Hexagonal Cs2Zn3N2Te from first principles

Cs2Zn3N2Te was modelled from Cs2Zn3N2S (P6/mmm; itself a randomly generated crystal) by replacing S by Te.

Method
The geometry is from PBE (Quantum ESPRESSO, 80 Ry cutoff) under symmetry constraints. Single-point runs followed with the hybrid HSE06@PBE (GPAW). Values from the machine-learned potential MACE-MPA-0 follow a separate relaxation.

Computing times, on virtual CPUs of a shared server
Method | k-points | One run
PBE (Quantum ESPRESSO) | 5×5×4 | 3.3 min on 6 CPUs
LAK (VASP) | 5×5×4 | not given
HSE06@PBE (GPAW) | 3×3×2 | not given
MACE-MPA-0 | n/a | under 1 s on 1 CPU
One run is the wall time to compute the 8-atom cell from scratch, at fixed geometry with those k-points, plus any analysis of its bands, orbitals and charges, which differs between methods.

A machine-learned potential finds that this structure, once disturbed, distorts and gains at least 95 meV per atom. Spin-orbit coupling is left out of the properties listed below, though the crystal holds Te.

Properties
Property | Method and value
Band gap (eV) | PBE gives 0.42, HSE06@PBE gives 0.96
Formation energy (eV/atom) | PBE gives −0.165, MACE-MPA-0 gives −0.166
Volume per atom (Å³) | PBE gives 31.40, MACE-MPA-0 gives 30.15

In PBE the gap is direct; the valence edge is mainly Te p; the conduction edge is mainly Zn s and N s.

Stability
At 0 K, MACE-MPA-0 finds it unstable, with imaginary vibration at the zone centre (down to 70i cm⁻¹).

Structure
The crystal is hexagonal (P6/mmm). Its primitive cell in JSON:
{"lattice_angstrom": [[6.4075, 0.0, 0.0], [-3.2037, 5.5491, 0.0], [0.0, 0.0, 7.0647]], "species": ["N", "N", "Te", "Zn", "Zn", "Zn", "Cs", "Cs"], "fractional": [[0.6667, 0.3333, 0.0], [0.3333, 0.6667, 0.0], [0.0, 0.0, 0.5], [0.5, 0.0, 0.0], [0.5, 0.5, 0.0], [0.0, 0.5, 0.0], [0.6667, 0.3333, 0.5], [0.3333, 0.6667, 0.5]]}